Computed properties of K2ScCl5 (P4/mmm)

This crystal was built from Cs2ScCl5 (P4/mmm; itself a constructed crystal) by replacing Cs by K.

The geometry is from r2SCAN (our DFT code, 500 eV cutoff) under symmetry constraints. Single-point runs followed with the hybrid HSE06 (our DFT code). Values from PBEsol (our DFT code) and r2SCAN+D3(BJ)-ATM+SOC (our DFT code) follow a separate relaxation.

Computing times, on virtual CPUs of a shared AMD EPYC server
Method | k-points | One run
r2SCAN (our DFT code) | 4×4×6 | 30 s on 1 CPU
PBEsol (our DFT code) | 4×4×6 | 25 s on 1 CPU
r2SCAN+D3(BJ)-ATM+SOC (our DFT code) | 4×4×6 | 61 s on 1 CPU
SCAN+rVV10 (VASP) | 4×4×6 | not given
HSE06 (our DFT code) | 2×2×3 | 24 s on 1 CPU
N12-SX (VASP) | 2×2×3 | not given
HSE06+BSE (VASP) | 4×4×6 | not given
One run is the wall time to compute the 8-atom cell from scratch, at fixed geometry with those k-points, plus any analysis of its bands, orbitals and charges, which differs between methods. The time of a method with +BSE in its name includes its semilocal bands and screening, but not the run whose gap it borrows.

A machine-learned potential finds that this structure, once disturbed, distorts and gains at least 23 meV per atom.

The crystal is tetragonal (P4/mmm). Its primitive cell in extended XYZ format, in Å:
8
Lattice="7.1297 0 0 0 7.1297 0 0 0 4.9132" pbc="T T T"
Cl 0 0 2.457
Cl 1.741 1.741 0
Cl 5.388 5.388 0
Cl 5.388 1.741 0
Cl 1.741 5.388 0
Sc 0 0 0
K 0 3.565 2.457
K 3.565 0 2.457

Sc has 6 Cl at 2.46 Å.

At 0 K, r2SCAN finds it unstable, with imaginary vibration at the zone centre (down to 34i cm⁻¹).

Property | r2SCAN | HSE06 | PBEsol | r2SCAN+D3(BJ)-ATM+SOC
Band gap (eV) | 3.71 | 4.80 | 3.26 | 3.66
Formation energy (eV/atom) | −2.343 | n/a | −2.101 | −2.388
Volume per atom (Å³) | 31.22 | n/a | 30.41 | 30.43
Mean electronic permittivity | 2.51 | n/a | 2.70 | n/a
Highest TO phonon at Γ (cm⁻¹) | 344 | n/a | 343 | n/a

In r2SCAN the gap is indirect; the valence edge is mainly Cl p; the conduction edge is mainly Sc d. Excitons were added by the Bethe-Salpeter equation (HSE06+BSE, in VASP), on PBEsol bands moved rigidly to the gap of HSE06. In tests, such excitons' binding energies lay up to 35% above those of published calculations. The ions are held still. In a polar crystal their screening weakens the real binding, at times severalfold if it is well under 1 eV. The equation's k-mesh and limited bands can put its refractive index 5% off, or 10% near the absorption edge. HSE06's gap is often 1 to 3 eV too narrow in a wide-gap crystal, and about 1 eV in a thin film, which puts the excitons too low by as much, and an index up to 15% too high. In HSE06+BSE, the lowest direct exciton's binding energy is 1.68 eV, the lowest bright exciton's energy is 3.45 eV and the mean refractive index at 589 nm is 1.81. The binding energy counts from the smallest direct gap, and that exciton is dark or weak.